Relaxed crystal structures

(NO2)OsF6 (Cmmm), relaxed in r2SCAN+rVV10:
{"group": "Cmmm", "cell": {"a": 6.821, "b": 6.709, "c": 5.513}, "sites": [["Os", "2a", 0, 0, 0], ["N", "2c", 0.5, 0, 0.5], ["O", "4j", 0, 0.3338, 0.5], ["F", "4i", 0, 0.2805, 0], ["F", "8o", 0.192, 0, 0.2471]]}

LiOsO3 (R3c), relaxed in r2SCAN+rVV10:
{"group": "R3c", "cell": {"a": 5.024, "c": 13.288}, "sites": [["Li", "6a", 0, 0, 0.215], ["Os", "6a", 0, 0, 0.0014], ["O", "18b", 0.6294, 0.9952, 0.2547]]}

RbOsO2F2 (P4/mmm), relaxed in r2SCAN+rVV10:
{"group": "P4/mmm", "cell": {"a": 3.724, "c": 6.511}, "sites": [["Rb", "1d", 0.5, 0.5, 0.5], ["Os", "1a", 0, 0, 0], ["O", "2f", 0, 0.5, 0], ["F", "2g", 0, 0, 0.3054]]}

Ba2YOsO6 (Fm-3m), relaxed in r2SCAN+rVV10:
{"group": "Fm-3m", "cell": {"a": 8.344}, "sites": [["Ba", "8c", 0.25, 0.25, 0.25], ["Y", "4b", 0.5, 0.5, 0.5], ["Os", "4a", 0, 0, 0], ["O", "24e", 0.2349, 0, 0]]}

CaAlOsO5 (C2/c), relaxed in r2SCAN+rVV10:
{"group": "C2/c", "cell": {"a": 6.621, "b": 8.867, "c": 7.162, "beta": 114.52}, "sites": [["Ca", "4e", 0, 0.1645, 0.25], ["Os", "4b", 0.5, 0, 0.5], ["Al", "4e", 0, 0.1872, 0.75], ["O", "4e", 0.5, 0.071, 0.75], ["O", "8f", 0.191, 0.0611, 0.9214], ["O", "8f", 0.3915, 0.2032, 0.3908]]}

BiOsO4 (C2/c), relaxed in r2SCAN+rVV10:
{"group": "C2/c", "cell": {"a": 11.925, "b": 4.836, "c": 5.364, "beta": 105.9}, "sites": [["Os", "4c", 0.25, 0.25, 0], ["Bi", "4e", 0, 0.2542, 0.25], ["O", "8f", 0.1925, 0.0506, 0.6744], ["O", "8f", 0.096, 0.4043, 0.9617]]}

K2OsTaO6 (R-3m), relaxed in r2SCAN+rVV10:
{"group": "R-3m", "cell": {"a": 5.558, "c": 27.205}, "sites": [["K", "3a", 0, 0, 0], ["K", "3b", 0, 0, 0.5], ["K", "6c", 0, 0, 0.2505], ["Os", "6c", 0, 0, 0.3729], ["Ta", "6c", 0, 0, 0.1239], ["O", "9e", 0.5, 0, 0], ["O", "9d", 0.5, 0, 0.5], ["O", "18h", 0.4977, 0.5023, 0.2512]]}

Na2OsSbO6 (R32), relaxed in r2SCAN+rVV10:
{"group": "R32", "cell": {"a": 5.407, "c": 26.317}, "sites": [["Na", "3a", 0, 0, 0], ["Na", "3b", 0, 0, 0.5], ["Na", "6c", 0, 0, 0.2499], ["Os", "6c", 0, 0, 0.3732], ["Sb", "6c", 0, 0, 0.1243], ["O", "9d", 0.5705, 0, 0], ["O", "9e", 0.5835, 0, 0.5], ["O", "18f", 0.4165, -0.0006, 0.2513]]}

Sr2GaOsO6 (R-3m), relaxed in r2SCAN+rVV10:
{"group": "R-3m", "cell": {"a": 5.521, "c": 27.135}, "sites": [["Sr", "3a", 0, 0, 0], ["Sr", "3b", 0, 0, 0.5], ["Sr", "6c", 0, 0, 0.2438], ["Os", "6c", 0, 0, 0.3757], ["Ga", "6c", 0, 0, 0.1284], ["O", "9e", 0.5, 0, 0], ["O", "9d", 0.5, 0, 0.5], ["O", "18h", 0.4999, 0.5001, 0.2515]]}

Sr2GaOsO6 (C2), relaxed in r2SCAN+rVV10:
{"group": "C2", "cell": {"a": 9.613, "b": 5.505, "c": 9.579, "beta": 109.99}, "sites": [["Sr", "2a", 0, 0.0009, 0], ["Sr", "2b", 0, 0.5, 0.5], ["Sr", "4c", 0.2438, -0.0011, 0.7318], ["Ga", "4c", 0.1281, -0.0004, 0.3854], ["Os", "4c", 0.1244, 0.5009, 0.8741], ["O", "2a", 0, 0.4826, 0], ["O", "2b", 0, 0.973, 0.5], ["O", "4c", 0.0175, 0.7212, 0.2543], ["O", "4c", 0.0209, 0.2222, 0.7646], ["O", "4c", 0.2299, 0.2744, 0.4935], ["O", "4c", 0.2316, 0.7802, 0.9892], ["O", "4c", 0.2501, 0.0205, 0.2451]]}

Sr2AlOsO6 (C2), relaxed in r2SCAN+rVV10:
{"group": "C2", "cell": {"a": 9.428, "b": 5.444, "c": 9.487, "beta": 109.4}, "sites": [["Sr", "2a", 0, 0, 0], ["Sr", "2b", 0, 0.4965, 0.5], ["Sr", "4c", 0.2438, -0.0022, 0.7313], ["Al", "4c", 0.1299, -0.0026, 0.3898], ["Os", "4c", 0.1234, 0.4998, 0.8702], ["O", "2a", 0, 0.5106, 0], ["O", "2b", 0, 1.004, 0.5], ["O", "4c", 0.0035, 0.7429, 0.2575], ["O", "4c", 0.0012, 0.2362, 0.7567], ["O", "4c", 0.2481, 0.2524, 0.4956], ["O", "4c", 0.2475, 0.7618, 0.9909], ["O", "4c", 0.2476, -0.0108, 0.2501]]}
